Relaxed structures from a DFT study of Mn at the Σ17 (410)[001] symmetric tilt grain boundary in fcc Cu

They can include metastable forms and reference structures, such as a clean host or a free molecule. Learned potentials proposed many of the starting structures, and made any amorphous part.

A slab (Cu161Mn, net moment 4.7 μB), relaxed in r2SCAN with the first 27 atoms held:
162
Lattice="5.3635 -7.3714 0 5.3635 7.3714 0 0 0 35.94" pbc="T T F"
Cu 3.577 -2.036 16.774
Cu 7.152 -2.036 16.774
Cu 5.364 5.335 16.774
Cu 1.789 -0.191 17.088
Cu 5.364 -0.191 17.088
Cu 8.94 -0.191 17.088
Cu 5.364 -5.777 17.466
Cu 3.577 1.594 17.466
Cu 7.152 1.594 17.466
Cu 3.577 -4.198 18.611
Cu 7.152 -4.198 18.611
Cu 1.789 -2.352 18.621
Cu 5.364 -2.352 18.621
Cu 8.94 -2.352 18.621
Cu 3.577 -0.542 18.62
Cu 7.152 -0.542 18.62
Cu 5.364 3.173 18.611
Cu 5.364 6.829 18.62
Cu 5.364 -5.769 19.77
Cu 3.577 1.602 19.77
Cu 7.152 1.602 19.77
Cu 1.789 -0.186 20.148
Cu 5.364 -0.186 20.148
Cu 8.94 -0.186 20.148
Cu 3.577 -2.028 20.471
Cu 7.152 -2.028 20.471
Cu 5.364 5.343 20.471
Cu 5.373 -6.604 6.459
Cu 3.607 0.681 6.468
Cu 7.143 0.681 6.468
Cu 1.859 2.37 6.854
Cu 5.375 2.395 6.857
Cu 8.89 2.371 6.853
Mn 5.375 -3.178 7.013
Cu 3.588 4.129 7.249
Cu 7.16 4.13 7.25
Cu 5.374 5.867 7.614
Cu 3.529 -1.491 7.652
Cu 7.22 -1.49 7.652
Cu 1.78 0.202 8.042
Cu 5.375 0.158 8.033
Cu 8.967 0.203 8.043
Cu 5.374 -5.368 8.513
Cu 3.604 1.963 8.534
Cu 7.146 1.963 8.534
Cu 3.583 -3.64 8.929
Cu 7.166 -3.64 8.929
Cu 5.374 3.727 8.941
Cu 1.781 -1.918 9.38
Cu 5.375 -1.928 9.357
Cu 8.969 -1.918 9.38
Cu 3.582 -0.196 9.821
Cu 7.166 -0.197 9.822
Cu 5.374 7.184 9.813
Cu 1.797 1.54 10.239
Cu 8.95 1.539 10.239
Cu 5.374 1.525 10.25
Cu 5.374 -4.1 10.664
Cu 3.59 3.266 10.679
Cu 7.157 3.266 10.679
Cu 3.582 -2.373 11.103
Cu 7.164 -2.373 11.104
Cu 5.373 4.998 11.119
Cu 1.793 -0.632 11.549
Cu 5.372 -0.639 11.549
Cu 8.952 -0.633 11.549
Cu 5.371 -6.265 11.992
Cu 3.58 1.102 11.994
Cu 7.16 1.102 11.994
Cu 3.584 -4.54 12.418
Cu 7.156 -4.54 12.418
Cu 5.371 2.829 12.425
Cu 5.369 -2.815 12.837
Cu 3.58 4.558 12.841
Cu 7.159 4.559 12.842
Cu 3.58 -1.082 13.272
Cu 7.157 -1.082 13.272
Cu 5.369 6.292 13.277
Cu 1.792 0.664 13.72
Cu 5.367 0.663 13.718
Cu 8.944 0.665 13.72
Cu 5.367 -4.958 14.174
Cu 3.578 2.413 14.173
Cu 7.157 2.413 14.173
Cu 3.58 -3.241 14.59
Cu 7.153 -3.24 14.59
Cu 5.367 4.132 14.589
Cu 1.792 -1.539 15.008
Cu 5.367 -1.539 15.006
Cu 8.941 -1.538 15.008
Cu 5.366 -7.164 15.418
Cu 3.579 0.206 15.416
Cu 7.153 0.206 15.416
Cu 1.79 2.019 15.88
Cu 5.366 2.019 15.88
Cu 8.941 2.019 15.881
Cu 5.365 -3.648 16.421
Cu 3.577 3.723 16.42
Cu 7.152 3.723 16.42
Cu 5.365 -3.642 20.821
Cu 3.576 3.729 20.822
Cu 7.152 3.73 20.822
Cu 1.789 2.025 21.356
Cu 5.365 2.025 21.356
Cu 8.94 2.025 21.355
Cu 5.365 -7.158 21.819
Cu 3.577 0.213 21.819
Cu 7.152 0.213 21.819
Cu 1.789 -1.532 22.236
Cu 5.365 -1.532 22.236
Cu 8.94 -1.532 22.236
Cu 3.577 -3.233 22.648
Cu 7.152 -3.233 22.648
Cu 5.364 4.138 22.648
Cu 5.365 -4.95 23.063
Cu 3.577 2.421 23.063
Cu 7.153 2.421 23.063
Cu 1.791 0.673 23.514
Cu 5.366 0.673 23.514
Cu 8.942 0.673 23.514
Cu 3.579 -1.072 23.967
Cu 7.155 -1.072 23.967
Cu 5.367 6.299 23.967
Cu 5.368 -2.804 24.404
Cu 3.581 4.567 24.403
Cu 7.156 4.567 24.403
Cu 3.582 -4.525 24.815
Cu 7.157 -4.525 24.816
Cu 5.37 2.846 24.815
Cu 5.37 -6.253 25.243
Cu 3.582 1.119 25.243
Cu 7.157 1.119 25.243
Cu 1.794 -0.624 25.691
Cu 5.37 -0.624 25.691
Cu 8.946 -0.624 25.691
Cu 3.582 -2.361 26.14
Cu 7.158 -2.361 26.14
Cu 5.37 5.011 26.14
Cu 5.37 -4.079 26.573
Cu 3.583 3.292 26.573
Cu 7.158 3.292 26.573
Cu 1.794 1.574 26.98
Cu 5.37 1.574 26.98
Cu 8.945 1.574 26.98
Cu 3.582 -0.177 27.397
Cu 7.158 -0.177 27.397
Cu 5.37 7.194 27.397
Cu 1.793 -1.97 27.903
Cu 5.369 -1.97 27.903
Cu 8.945 -1.97 27.903
Cu 3.582 -3.679 28.322
Cu 7.158 -3.679 28.322
Cu 5.37 3.693 28.322
Cu 5.369 -5.403 28.678
Cu 3.581 1.969 28.678
Cu 7.157 1.969 28.678
Cu 1.794 0.255 29.067
Cu 5.37 0.255 29.067
Cu 8.946 0.255 29.067
Cu 3.582 -1.431 29.455
Cu 7.157 -1.431 29.455
Cu 5.369 5.94 29.456

A slab (Cu162Mn, net moment 4.8 μB), relaxed in r2SCAN with the first 27 atoms held:
163
Lattice="5.3635 -7.3714 0 5.3635 7.3714 0 0 0 35.94" pbc="T T F"
Cu 3.577 -2.036 16.774
Cu 7.152 -2.036 16.774
Cu 5.364 5.335 16.774
Cu 1.789 -0.191 17.088
Cu 5.364 -0.191 17.088
Cu 8.94 -0.191 17.088
Cu 5.364 -5.777 17.466
Cu 3.577 1.594 17.466
Cu 7.152 1.594 17.466
Cu 3.577 -4.198 18.611
Cu 7.152 -4.198 18.611
Cu 1.789 -2.352 18.621
Cu 5.364 -2.352 18.621
Cu 8.94 -2.352 18.621
Cu 3.577 -0.542 18.62
Cu 7.152 -0.542 18.62
Cu 5.364 3.173 18.611
Cu 5.364 6.829 18.62
Cu 5.364 -5.769 19.77
Cu 3.577 1.602 19.77
Cu 7.152 1.602 19.77
Cu 1.789 -0.186 20.148
Cu 5.364 -0.186 20.148
Cu 8.94 -0.186 20.148
Cu 3.577 -2.028 20.471
Cu 7.152 -2.028 20.471
Cu 5.364 5.343 20.471
Cu 5.374 -6.65 6.475
Cu 3.587 0.721 6.474
Cu 7.162 0.721 6.474
Cu 1.799 2.409 6.862
Cu 5.375 2.409 6.861
Cu 8.95 2.409 6.862
Cu 5.374 -3.243 7.257
Cu 3.586 4.129 7.256
Cu 7.162 4.129 7.256
Cu 3.587 -1.517 7.618
Cu 7.162 -1.517 7.619
Cu 5.375 5.854 7.618
Cu 1.799 0.189 8.033
Cu 5.374 0.189 8.033
Cu 8.949 0.189 8.034
Cu 5.374 -5.394 8.531
Cu 3.587 1.977 8.531
Cu 7.162 1.977 8.531
Cu 3.586 -3.641 8.948
Cu 7.162 -3.641 8.948
Cu 5.375 3.731 8.947
Cu 1.8 -1.916 9.367
Cu 5.375 -1.916 9.368
Cu 8.951 -1.916 9.367
Cu 3.587 -0.195 9.806
Cu 7.162 -0.195 9.806
Cu 5.374 7.176 9.806
Cu 1.799 1.534 10.245
Cu 5.374 1.534 10.246
Cu 8.949 1.534 10.245
Cu 5.375 -4.102 10.679
Cu 3.587 3.27 10.679
Cu 7.162 3.27 10.679
Cu 3.586 -2.369 11.11
Cu 7.162 -2.369 11.11
Cu 5.374 5.002 11.11
Cu 1.797 -0.636 11.543
Cu 5.372 -0.636 11.544
Cu 8.948 -0.636 11.543
Cu 5.371 -6.27 11.99
Cu 3.583 1.101 11.991
Cu 7.159 1.101 11.991
Cu 3.583 -4.54 12.421
Cu 7.159 -4.539 12.421
Cu 5.371 2.832 12.422
Cu 5.369 -2.812 12.841
Cu 3.583 4.559 12.842
Cu 7.157 4.559 12.842
Cu 3.58 -1.081 13.273
Cu 7.157 -1.081 13.273
Cu 5.369 6.291 13.273
Cu 1.792 0.663 13.715
Cu 5.367 0.662 13.716
Cu 8.944 0.663 13.716
Cu 5.368 -4.959 14.171
Cu 3.579 2.412 14.172
Cu 7.156 2.412 14.173
Cu 3.58 -3.24 14.59
Cu 7.154 -3.24 14.59
Cu 5.367 4.131 14.592
Cu 1.791 -1.538 15.008
Cu 5.366 -1.538 15.006
Cu 8.942 -1.538 15.007
Cu 5.366 -7.164 15.416
Cu 3.578 0.207 15.416
Cu 7.154 0.207 15.416
Cu 1.79 2.018 15.878
Cu 5.365 2.017 15.877
Cu 8.941 2.018 15.878
Cu 5.365 -3.648 16.421
Cu 3.577 3.723 16.419
Cu 7.153 3.723 16.419
Cu 5.364 -3.643 20.825
Cu 3.577 3.73 20.82
Cu 7.152 3.729 20.821
Cu 1.788 2.024 21.356
Cu 5.365 2.025 21.356
Cu 8.942 2.024 21.356
Cu 5.364 -7.157 21.819
Cu 3.576 0.211 21.821
Cu 7.153 0.212 21.821
Cu 1.788 -1.532 22.235
Cu 5.365 -1.533 22.232
Cu 8.94 -1.532 22.235
Cu 3.575 -3.235 22.649
Cu 7.154 -3.235 22.649
Cu 5.364 4.137 22.652
Cu 5.365 -4.952 23.067
Cu 3.578 2.418 23.06
Cu 7.152 2.419 23.059
Cu 1.791 0.672 23.515
Cu 5.366 0.668 23.514
Cu 8.941 0.673 23.516
Cu 3.578 -1.076 23.97
Cu 7.155 -1.077 23.971
Cu 5.367 6.301 23.965
Cu 5.367 -2.806 24.397
Cu 3.581 4.563 24.404
Cu 7.155 4.564 24.403
Cu 3.576 -4.528 24.818
Cu 7.16 -4.528 24.817
Cu 5.369 2.836 24.816
Cu 5.369 -6.253 25.248
Cu 3.584 1.117 25.239
Cu 7.154 1.116 25.239
Cu 1.792 -0.626 25.689
Cu 5.37 -0.629 25.692
Cu 8.947 -0.626 25.689
Cu 3.577 -2.37 26.148
Cu 7.164 -2.371 26.147
Cu 5.37 5.005 26.131
Cu 5.37 -4.084 26.565
Cu 3.59 3.282 26.577
Cu 7.15 3.283 26.576
Cu 1.795 1.573 26.983
Cu 5.37 1.555 26.997
Cu 8.943 1.573 26.982
Cu 3.574 -0.177 27.395
Cu 7.168 -0.176 27.396
Cu 5.369 7.202 27.398
Cu 1.777 -1.96 27.891
Cu 8.962 -1.961 27.891
Cu 5.371 -1.944 27.868
Cu 5.37 3.692 28.323
Cu 3.537 -3.695 28.358
Cu 7.201 -3.696 28.36
Cu 5.369 -5.388 28.716
Cu 3.599 1.949 28.695
Cu 7.141 1.95 28.695
Cu 5.371 0.219 29.104
Cu 1.788 0.268 29.076
Cu 8.952 0.268 29.078
Cu 3.55 -1.451 29.469
Cu 7.189 -1.452 29.47
Cu 5.369 5.947 29.459
Mn 5.367 -3.204 30.087

A slab (Cu161Mn, net moment 4.8 μB), relaxed in r2SCAN with the first 27 atoms held:
162
Lattice="5.3635 -7.3714 0 5.3635 7.3714 0 0 0 35.94" pbc="T T F"
Cu 3.577 -2.036 16.774
Cu 7.152 -2.036 16.774
Cu 5.364 5.335 16.774
Cu 1.789 -0.191 17.088
Cu 5.364 -0.191 17.088
Cu 8.94 -0.191 17.088
Cu 5.364 -5.777 17.466
Cu 3.577 1.594 17.466
Cu 7.152 1.594 17.466
Cu 3.577 -4.198 18.611
Cu 7.152 -4.198 18.611
Cu 1.789 -2.352 18.621
Cu 5.364 -2.352 18.621
Cu 8.94 -2.352 18.621
Cu 3.577 -0.542 18.62
Cu 7.152 -0.542 18.62
Cu 5.364 3.173 18.611
Cu 5.364 6.829 18.62
Cu 5.364 -5.769 19.77
Cu 3.577 1.602 19.77
Cu 7.152 1.602 19.77
Cu 1.789 -0.186 20.148
Cu 5.364 -0.186 20.148
Cu 8.94 -0.186 20.148
Cu 3.577 -2.028 20.471
Cu 7.152 -2.028 20.471
Cu 5.364 5.343 20.471
Cu 5.374 -6.651 6.475
Cu 3.586 0.721 6.475
Cu 7.162 0.721 6.474
Cu 1.798 2.409 6.862
Cu 5.374 2.409 6.862
Cu 8.95 2.409 6.862
Cu 5.374 -3.243 7.257
Cu 3.586 4.128 7.257
Cu 7.161 4.128 7.257
Cu 3.586 -1.518 7.619
Cu 7.162 -1.517 7.619
Cu 5.374 5.854 7.619
Cu 1.798 0.188 8.033
Cu 5.374 0.188 8.033
Cu 8.949 0.189 8.033
Cu 5.374 -5.395 8.531
Cu 3.586 1.976 8.531
Cu 7.162 1.977 8.531
Cu 3.586 -3.641 8.948
Cu 7.162 -3.641 8.948
Cu 5.374 3.73 8.948
Cu 1.799 -1.917 9.367
Cu 5.375 -1.916 9.367
Cu 8.95 -1.916 9.367
Cu 3.586 -0.196 9.806
Cu 7.162 -0.196 9.806
Cu 5.374 7.176 9.807
Cu 1.798 1.533 10.246
Cu 5.374 1.533 10.245
Cu 8.949 1.533 10.246
Cu 5.374 -4.102 10.679
Cu 3.586 3.27 10.679
Cu 7.162 3.27 10.679
Cu 3.586 -2.37 11.111
Cu 7.161 -2.37 11.111
Cu 5.374 5.002 11.111
Cu 1.796 -0.636 11.544
Cu 5.372 -0.636 11.544
Cu 8.948 -0.636 11.544
Cu 5.37 -6.271 11.991
Cu 3.583 1.101 11.991
Cu 7.158 1.101 11.991
Cu 3.583 -4.54 12.422
Cu 7.158 -4.54 12.422
Cu 5.371 2.831 12.422
Cu 5.369 -2.813 12.842
Cu 3.582 4.559 12.843
Cu 7.157 4.559 12.842
Cu 3.58 -1.081 13.274
Cu 7.156 -1.081 13.274
Cu 5.368 6.29 13.274
Cu 1.792 0.662 13.716
Cu 5.367 0.662 13.717
Cu 8.943 0.662 13.717
Cu 5.367 -4.96 14.172
Cu 3.58 2.411 14.172
Cu 7.155 2.411 14.173
Cu 3.578 -3.241 14.591
Cu 7.154 -3.241 14.591
Cu 5.367 4.131 14.591
Cu 1.791 -1.539 15.008
Cu 5.366 -1.539 15.008
Cu 8.942 -1.539 15.007
Cu 5.366 -7.165 15.417
Cu 3.578 0.206 15.417
Cu 7.154 0.206 15.417
Cu 1.79 2.018 15.878
Cu 5.365 2.017 15.879
Cu 8.941 2.018 15.879
Cu 5.365 -3.649 16.42
Cu 3.577 3.722 16.42
Cu 7.153 3.723 16.421
Cu 5.364 -3.642 20.821
Cu 3.577 3.729 20.821
Cu 7.152 3.73 20.82
Cu 1.79 2.024 21.357
Cu 5.365 2.022 21.359
Cu 8.94 2.022 21.358
Cu 5.364 -7.159 21.82
Cu 3.577 0.213 21.82
Cu 7.153 0.212 21.818
Cu 1.789 -1.532 22.238
Cu 5.365 -1.532 22.234
Cu 8.941 -1.532 22.234
Cu 3.577 -3.235 22.648
Cu 7.152 -3.234 22.647
Cu 5.365 4.137 22.648
Cu 5.364 -4.951 23.063
Cu 3.578 2.42 23.063
Cu 7.153 2.419 23.06
Cu 1.79 0.672 23.515
Cu 5.368 0.669 23.52
Cu 8.94 0.669 23.52
Cu 3.581 -1.074 23.969
Cu 7.155 -1.074 23.967
Cu 5.365 6.297 23.969
Cu 5.367 -2.804 24.402
Cu 3.581 4.567 24.401
Cu 7.157 4.562 24.402
Cu 3.578 -4.527 24.815
Cu 7.157 -4.524 24.814
Cu 5.372 2.844 24.815
Cu 5.368 -6.256 25.24
Cu 3.583 1.116 25.24
Cu 7.157 1.116 25.246
Cu 1.794 -0.634 25.686
Cu 5.372 -0.628 25.703
Cu 8.943 -0.628 25.703
Cu 3.579 -2.364 26.142
Cu 7.158 -2.358 26.142
Cu 5.374 5.006 26.142
Cu 5.366 -4.08 26.565
Cu 3.587 3.291 26.565
Cu 7.159 3.287 26.583
Cu 1.794 1.563 26.967
Cu 5.37 1.574 26.979
Cu 8.947 1.574 26.979
Cu 3.574 -0.179 27.393
Cu 7.159 -0.19 27.426
Cu 5.379 7.192 27.393
Cu 1.794 -1.975 27.912
Cu 5.376 -1.972 27.913
Cu 8.941 -1.973 27.914
Cu 3.585 -3.684 28.33
Cu 7.157 -3.682 28.299
Cu 5.37 3.686 28.33
Cu 5.39 -5.387 28.674
Cu 3.561 1.984 28.674
Cu 7.159 1.951 28.693
Cu 1.794 0.251 29.069
Cu 5.339 0.277 29.063
Cu 8.979 0.276 29.063
Cu 3.596 -1.431 29.46
Cu 5.357 5.938 29.461
Mn 7.159 -1.466 29.684

A slab (Cu161Mn, net moment 4.6 μB), relaxed in r2SCAN with the first 27 atoms held:
162
Lattice="5.3635 -7.3714 0 5.3635 7.3714 0 0 0 35.94" pbc="T T F"
Cu 3.577 -2.036 16.774
Cu 7.152 -2.036 16.774
Cu 5.364 5.335 16.774
Cu 1.789 -0.191 17.088
Cu 5.364 -0.191 17.088
Cu 8.94 -0.191 17.088
Cu 5.364 -5.777 17.466
Cu 3.577 1.594 17.466
Cu 7.152 1.594 17.466
Cu 3.577 -4.198 18.611
Cu 7.152 -4.198 18.611
Cu 1.789 -2.352 18.621
Cu 5.364 -2.352 18.621
Cu 8.94 -2.352 18.621
Cu 3.577 -0.542 18.62
Cu 7.152 -0.542 18.62
Cu 5.364 3.173 18.611
Cu 5.364 6.829 18.62
Cu 5.364 -5.769 19.77
Cu 3.577 1.602 19.77
Cu 7.152 1.602 19.77
Cu 1.789 -0.186 20.148
Cu 5.364 -0.186 20.148
Cu 8.94 -0.186 20.148
Cu 3.577 -2.028 20.471
Cu 7.152 -2.028 20.471
Cu 5.364 5.343 20.471
Cu 5.374 -6.65 6.474
Cu 3.587 0.721 6.474
Cu 7.162 0.721 6.474
Cu 1.799 2.409 6.862
Cu 5.374 2.409 6.862
Cu 8.95 2.409 6.862
Cu 5.374 -3.243 7.257
Cu 3.586 4.128 7.257
Cu 7.161 4.128 7.257
Cu 3.587 -1.517 7.618
Cu 7.162 -1.517 7.618
Cu 5.374 5.854 7.618
Cu 1.798 0.188 8.033
Cu 5.374 0.188 8.033
Cu 8.949 0.189 8.033
Cu 5.374 -5.395 8.531
Cu 3.586 1.977 8.531
Cu 7.162 1.977 8.531
Cu 3.586 -3.641 8.948
Cu 7.162 -3.641 8.948
Cu 5.374 3.73 8.948
Cu 1.8 -1.916 9.367
Cu 5.375 -1.916 9.367
Cu 8.951 -1.916 9.367
Cu 3.586 -0.195 9.806
Cu 7.162 -0.196 9.806
Cu 5.374 7.176 9.806
Cu 1.798 1.533 10.245
Cu 5.374 1.533 10.245
Cu 8.95 1.533 10.245
Cu 5.374 -4.102 10.679
Cu 3.586 3.27 10.679
Cu 7.162 3.27 10.679
Cu 3.586 -2.369 11.111
Cu 7.162 -2.37 11.111
Cu 5.374 5.002 11.111
Cu 1.797 -0.636 11.544
Cu 5.372 -0.636 11.544
Cu 8.948 -0.636 11.544
Cu 5.371 -6.271 11.99
Cu 3.583 1.101 11.99
Cu 7.159 1.101 11.99
Cu 3.583 -4.54 12.421
Cu 7.158 -4.54 12.421
Cu 5.371 2.832 12.421
Cu 5.369 -2.813 12.842
Cu 3.582 4.559 12.842
Cu 7.157 4.559 12.842
Cu 3.581 -1.081 13.274
Cu 7.156 -1.081 13.274
Cu 5.369 6.29 13.274
Cu 1.792 0.662 13.716
Cu 5.368 0.662 13.716
Cu 8.943 0.662 13.716
Cu 5.368 -4.96 14.172
Cu 3.58 2.411 14.172
Cu 7.155 2.411 14.172
Cu 3.579 -3.241 14.591
Cu 7.154 -3.241 14.59
Cu 5.367 4.131 14.59
Cu 1.791 -1.539 15.008
Cu 5.366 -1.539 15.008
Cu 8.942 -1.538 15.007
Cu 5.366 -7.165 15.417
Cu 3.578 0.206 15.417
Cu 7.154 0.206 15.417
Cu 1.79 2.018 15.878
Cu 5.366 2.018 15.878
Cu 8.941 2.018 15.879
Cu 5.365 -3.649 16.42
Cu 3.577 3.723 16.42
Cu 7.153 3.723 16.42
Cu 5.365 -3.642 20.821
Cu 3.576 3.73 20.821
Cu 7.152 3.73 20.82
Cu 1.789 2.024 21.355
Cu 5.363 2.025 21.356
Cu 8.942 2.025 21.355
Cu 5.365 -7.158 21.819
Cu 3.576 0.213 21.819
Cu 7.152 0.214 21.818
Cu 1.789 -1.531 22.235
Cu 5.365 -1.533 22.236
Cu 8.94 -1.532 22.235
Cu 3.578 -3.233 22.648
Cu 7.153 -3.235 22.649
Cu 5.363 4.138 22.648
Cu 5.367 -4.951 23.064
Cu 3.575 2.42 23.064
Cu 7.153 2.422 23.055
Cu 1.791 0.673 23.515
Cu 5.365 0.672 23.513
Cu 8.943 0.672 23.513
Cu 3.58 -1.073 23.968
Cu 7.154 -1.074 23.964
Cu 5.366 6.299 23.968
Cu 5.371 -2.806 24.404
Cu 3.578 4.565 24.404
Cu 7.156 4.565 24.4
Cu 3.58 -4.524 24.812
Cu 7.157 -4.524 24.824
Cu 5.37 2.847 24.811
Cu 5.368 -6.251 25.243
Cu 3.583 1.121 25.244
Cu 7.157 1.121 25.229
Cu 1.795 -0.632 25.686
Cu 5.374 -0.627 25.688
Cu 8.941 -0.627 25.688
Cu 3.586 -2.365 26.139
Cu 5.367 5.007 26.139
Cu 7.158 -2.366 26.155
Cu 5.372 -4.075 26.586
Cu 3.581 3.297 26.586
Cu 7.158 3.302 26.576
Cu 1.794 1.573 26.979
Cu 5.384 1.575 26.967
Cu 8.931 1.574 26.966
Cu 3.579 -0.186 27.383
Cu 7.158 -0.169 27.389
Cu 5.373 7.185 27.382
Cu 1.794 -1.967 27.91
Cu 5.369 -1.939 27.913
Cu 8.945 -1.939 27.913
Cu 3.6 -3.67 28.331
Cu 5.353 3.702 28.332
Mn 7.157 -3.697 28.533
Cu 5.315 -5.458 28.672
Cu 3.636 1.915 28.673
Cu 7.158 1.982 28.681
Cu 1.794 0.285 29.069
Cu 5.377 0.264 29.071
Cu 8.94 0.263 29.071
Cu 3.577 -1.409 29.461
Cu 7.157 -1.327 29.508
Cu 5.374 5.962 29.461

A slab (Cu161Mn, net moment 4.7 μB), relaxed in r2SCAN with the first 27 atoms held:
162
Lattice="5.3635 -7.3714 0 5.3635 7.3714 0 0 0 35.94" pbc="T T F"
Cu 3.577 -2.036 16.774
Cu 7.152 -2.036 16.774
Cu 5.364 5.335 16.774
Cu 1.789 -0.191 17.088
Cu 5.364 -0.191 17.088
Cu 8.94 -0.191 17.088
Cu 5.364 -5.777 17.466
Cu 3.577 1.594 17.466
Cu 7.152 1.594 17.466
Cu 3.577 -4.198 18.611
Cu 7.152 -4.198 18.611
Cu 1.789 -2.352 18.621
Cu 5.364 -2.352 18.621
Cu 8.94 -2.352 18.621
Cu 3.577 -0.542 18.62
Cu 7.152 -0.542 18.62
Cu 5.364 3.173 18.611
Cu 5.364 6.829 18.62
Cu 5.364 -5.769 19.77
Cu 3.577 1.602 19.77
Cu 7.152 1.602 19.77
Cu 1.789 -0.186 20.148
Cu 5.364 -0.186 20.148
Cu 8.94 -0.186 20.148
Cu 3.577 -2.028 20.471
Cu 7.152 -2.028 20.471
Cu 5.364 5.343 20.471
Cu 5.315 -6.713 6.462
Cu 3.645 0.659 6.462
Cu 7.163 0.717 6.471
Mn 7.162 -4.893 6.622
Cu 5.363 2.404 6.853
Cu 8.961 2.405 6.853
Cu 5.319 -3.194 7.276
Cu 7.161 4.12 7.257
Cu 3.641 4.177 7.277
Cu 3.558 -1.51 7.641
Cu 7.163 -1.537 7.6
Cu 5.402 5.861 7.641
Cu 1.798 0.211 8.002
Cu 5.392 0.176 8.05
Cu 8.933 0.177 8.05
Cu 5.377 -5.392 8.505
Cu 3.583 1.98 8.505
Cu 7.162 1.97 8.528
Cu 7.162 -3.646 8.924
Cu 3.573 -3.65 8.96
Cu 5.387 3.722 8.96
Cu 1.799 -1.915 9.379
Cu 5.372 -1.915 9.384
Cu 8.955 -1.916 9.384
Cu 3.582 -0.189 9.805
Cu 7.162 -0.204 9.816
Cu 5.379 7.183 9.806
Cu 1.798 1.536 10.223
Cu 5.374 1.529 10.245
Cu 8.949 1.529 10.246
Cu 5.375 -4.106 10.67
Cu 3.584 3.265 10.67
Cu 7.162 3.262 10.687
Cu 3.583 -2.368 11.115
Cu 7.161 -2.374 11.111
Cu 5.375 5.002 11.115
Cu 1.796 -0.631 11.548
Cu 5.369 -0.635 11.551
Cu 8.95 -0.635 11.551
Cu 5.374 -6.27 11.989
Cu 3.579 1.102 11.989
Cu 7.159 1.098 11.995
Cu 3.586 -4.542 12.419
Cu 7.158 -4.544 12.415
Cu 5.367 2.83 12.419
Cu 5.37 -2.815 12.84
Cu 3.581 4.557 12.839
Cu 7.157 4.559 12.844
Cu 3.58 -1.081 13.277
Cu 7.156 -1.082 13.275
Cu 5.369 6.291 13.277
Cu 1.792 0.664 13.72
Cu 5.366 0.664 13.718
Cu 8.945 0.664 13.718
Cu 5.369 -4.96 14.173
Cu 3.579 2.412 14.173
Cu 7.155 2.412 14.171
Cu 3.58 -3.241 14.589
Cu 7.154 -3.242 14.588
Cu 5.365 4.131 14.589
Cu 1.791 -1.539 15.009
Cu 5.367 -1.539 15.007
Cu 8.942 -1.539 15.007
Cu 5.366 -7.164 15.418
Cu 3.578 0.207 15.418
Cu 7.154 0.207 15.417
Cu 1.79 2.019 15.881
Cu 5.366 2.019 15.879
Cu 8.941 2.019 15.88
Cu 5.365 -3.648 16.421
Cu 3.577 3.723 16.42
Cu 7.152 3.723 16.42
Cu 5.364 -3.642 20.822
Cu 3.577 3.729 20.822
Cu 7.152 3.73 20.821
Cu 1.789 2.025 21.355
Cu 5.365 2.025 21.356
Cu 8.94 2.025 21.355
Cu 5.365 -7.158 21.819
Cu 3.577 0.213 21.819
Cu 7.153 0.213 21.819
Cu 1.789 -1.532 22.236
Cu 5.365 -1.532 22.236
Cu 8.94 -1.532 22.236
Cu 3.576 -3.233 22.648
Cu 7.152 -3.233 22.648
Cu 5.364 4.138 22.648
Cu 5.365 -4.95 23.063
Cu 3.577 2.421 23.063
Cu 7.153 2.421 23.063
Cu 1.791 0.673 23.514
Cu 5.367 0.673 23.514
Cu 8.942 0.673 23.514
Cu 3.579 -1.072 23.967
Cu 7.155 -1.072 23.967
Cu 5.367 6.299 23.967
Cu 5.368 -2.804 24.403
Cu 3.581 4.567 24.403
Cu 7.156 4.567 24.403
Cu 3.582 -4.525 24.815
Cu 7.157 -4.525 24.815
Cu 5.37 2.846 24.815
Cu 5.369 -6.253 25.242
Cu 3.582 1.118 25.242
Cu 7.157 1.119 25.243
Cu 1.794 -0.625 25.691
Cu 5.37 -0.624 25.691
Cu 8.946 -0.624 25.691
Cu 3.582 -2.361 26.14
Cu 7.158 -2.36 26.14
Cu 5.37 5.011 26.14
Cu 5.37 -4.079 26.573
Cu 3.583 3.292 26.572
Cu 7.158 3.292 26.572
Cu 1.794 1.574 26.98
Cu 5.369 1.574 26.98
Cu 8.945 1.574 26.98
Cu 3.582 -0.177 27.397
Cu 7.157 -0.177 27.397
Cu 5.37 7.194 27.397
Cu 1.794 -1.97 27.903
Cu 5.369 -1.97 27.902
Cu 8.945 -1.97 27.902
Cu 3.582 -3.679 28.322
Cu 7.158 -3.679 28.322
Cu 5.37 3.693 28.322
Cu 5.369 -5.403 28.678
Cu 3.581 1.969 28.678
Cu 7.157 1.969 28.678
Cu 1.794 0.255 29.067
Cu 5.37 0.255 29.067
Cu 8.946 0.255 29.067
Cu 3.582 -1.432 29.455
Cu 7.157 -1.431 29.455
Cu 5.369 5.94 29.455
